Relaxed structures: Ge/AlAs0.875P0.125 on Ge(110)

Each layer is strained to the substrate's lattice, and an alloy is one quasirandom cell.

A superlattice of the two layers (Al32As28Ge64P4), relaxed in r2SCAN:
128
Lattice="7.9903 0 0 0 11.3 0 0 0 31.9127" pbc="T T T"
Ge 2.009 4.244 0.938
Ge 5.989 9.922 0.936
Ge -0.001 0.02 1.049
Ge 3.996 0.049 0.997
Ge 5.982 4.245 0.952
Ge 3.998 5.67 1.043
Ge 7.988 5.65 1.024
Ge 2.002 9.922 0.952
Ge 0.001 1.515 2.987
Ge 3.994 1.517 2.967
Ge 1.998 2.931 2.996
Ge 5.993 2.927 3.002
Ge 0.001 7.156 2.966
Ge 3.994 7.16 2.984
Ge 2.001 8.577 2.99
Ge 5.99 8.574 2.977
Ge 0 0.087 4.977
Ge 3.995 0.084 4.962
Ge 1.997 4.328 4.996
Ge 5.994 4.328 4.998
Ge 0 5.743 4.973
Ge 3.996 5.739 4.98
Ge 1.996 9.972 4.993
Ge 5.994 9.971 4.984
Ge 0 1.499 6.976
Ge 3.996 1.498 6.967
Ge 1.997 2.913 6.99
Ge 5.993 2.913 6.991
Ge 0 7.152 6.975
Ge 3.995 7.151 6.978
Ge 1.998 8.564 6.992
Ge 5.992 8.565 6.988
Ge 0 0.089 8.975
Ge 3.995 0.09 8.97
Ge 1.998 4.325 8.989
Ge 5.992 4.325 8.989
Ge 0 5.739 8.974
Ge 3.996 5.739 8.976
Ge 1.998 9.976 8.989
Ge 5.993 9.976 8.989
Ge 0 1.501 10.97
Ge 3.995 1.501 10.97
Ge 1.998 2.915 10.991
Ge 5.993 2.914 10.989
Ge 0 7.153 10.97
Ge 3.995 7.152 10.971
Ge 1.998 8.566 10.989
Ge 5.993 8.567 10.993
Ge 0 0.105 12.972
Ge 3.995 0.105 12.976
Ge 1.997 4.342 12.986
Ge 5.993 4.341 12.983
Ge 0 5.755 12.972
Ge 3.996 5.754 12.971
Ge 1.997 9.991 12.985
Ge 5.993 9.99 12.994
Ge 1.997 2.856 14.935
Ge 5.994 2.851 14.927
Ge 1.997 8.499 14.927
Ge 5.993 8.496 14.942
Ge 0.001 1.443 15.013
Ge 3.994 1.444 15.019
Ge 0.002 7.088 15.017
Ge 3.993 7.088 15.014
As 1.997 4.185 17.016
As 5.994 4.186 16.999
Al 3.998 5.615 16.984
Al 7.988 5.619 16.991
As 1.997 9.832 16.999
As 5.993 9.834 17.017
Al 3.996 11.259 16.985
Al 7.989 11.258 16.973
As 4.003 1.312 19.027
As 7.982 1.313 19.008
Al 1.999 2.715 18.99
Al 5.991 2.729 18.976
As 4.005 6.994 19.01
As 7.98 6.995 19.024
Al 2 8.389 18.989
Al 5.989 8.43 19.042
As 2.005 4.144 20.974
As 5.986 4.144 20.971
Al 0 5.553 20.995
Al 3.995 5.565 20.983
As 2.006 9.827 20.972
P 5.983 9.824 20.985
Al 4.037 11.218 21.039
Al 7.947 11.181 20.988
Al 2.041 2.696 22.95
Al 5.993 8.43 22.918
P 4.002 1.324 22.968
As 7.985 1.327 22.96
Al 5.95 2.705 22.954
As 4.004 6.997 22.961
As 7.982 6.996 22.964
Al 1.997 8.395 22.951
As 2.004 4.148 24.931
As 5.986 4.149 24.93
Al 7.984 5.567 24.948
As 2.006 9.822 24.933
As 5.984 9.82 24.934
Al 3.998 11.254 24.915
Al 4.001 5.577 24.953
Al 7.988 11.219 24.952
Al 2 2.731 26.929
Al 5.99 2.739 26.923
As 4.003 6.996 26.949
As 7.982 6.996 26.949
Al 2.003 8.401 26.925
As 4.001 1.321 26.951
As 7.984 1.323 26.953
Al 5.986 8.436 26.962
As 2.004 4.14 28.914
As 5.986 4.14 28.916
Al 0 5.544 28.929
Al 3.995 5.554 28.925
As 2.006 9.82 28.909
P 5.983 9.818 28.899
Al 7.947 11.17 28.928
Al 4.037 11.207 28.965
P 4.004 1.329 30.892
As 7.983 1.347 30.892
Al 2.05 2.718 30.91
Al 5.942 2.732 30.922
As 4.004 7.019 30.891
As 7.982 7.017 30.887
Al 1.997 8.428 30.915
Al 5.993 8.468 30.861
